Relaxed surfaces of In4Se3 (Pnnm)

Miller indices refer to the conventional cell with roughly a = 12.3 Å, b = 15.2 Å, c = 4.1 Å. A slab's termination, or an adsorbate's site, needn't be the most stable one. Unless it was free, the lattice is the bulk crystal's, which may come from another functional.

A (010) slab (16 In and 12 Se atoms), relaxed in r2SCAN:
28
Lattice="4.1087 0 0 0 12.4769 0 0 0 32.275" pbc="T T F"
Se 2.054 1.904 7.295
In 2.054 4.76 7.523
In 0 1.741 8.928
Se 0 4.362 9.837
In 0 0.476 11.401
In 2.054 4.399 11.664
Se 0 8.166 11.727
Se 2.054 1.886 12.588
In 0 10.539 12.871
In 2.054 6.895 12.971
Se 2.054 10.626 14.615
In 0 1.4 15.085
Se 0 4.32 15.102
In 2.054 8.012 15.515
In 2.054 4.465 16.76
Se 0 8.157 17.173
In 0 11.077 17.19
Se 2.054 1.851 17.66
In 2.054 5.582 19.304
In 0 1.938 19.404
Se 2.054 10.591 19.687
Se 0 4.311 20.548
In 2.054 8.078 20.611
In 0 12.001 20.874
Se 0 8.115 22.438
In 0 10.735 23.347
In 2.054 7.717 24.752
Se 2.054 10.573 24.98
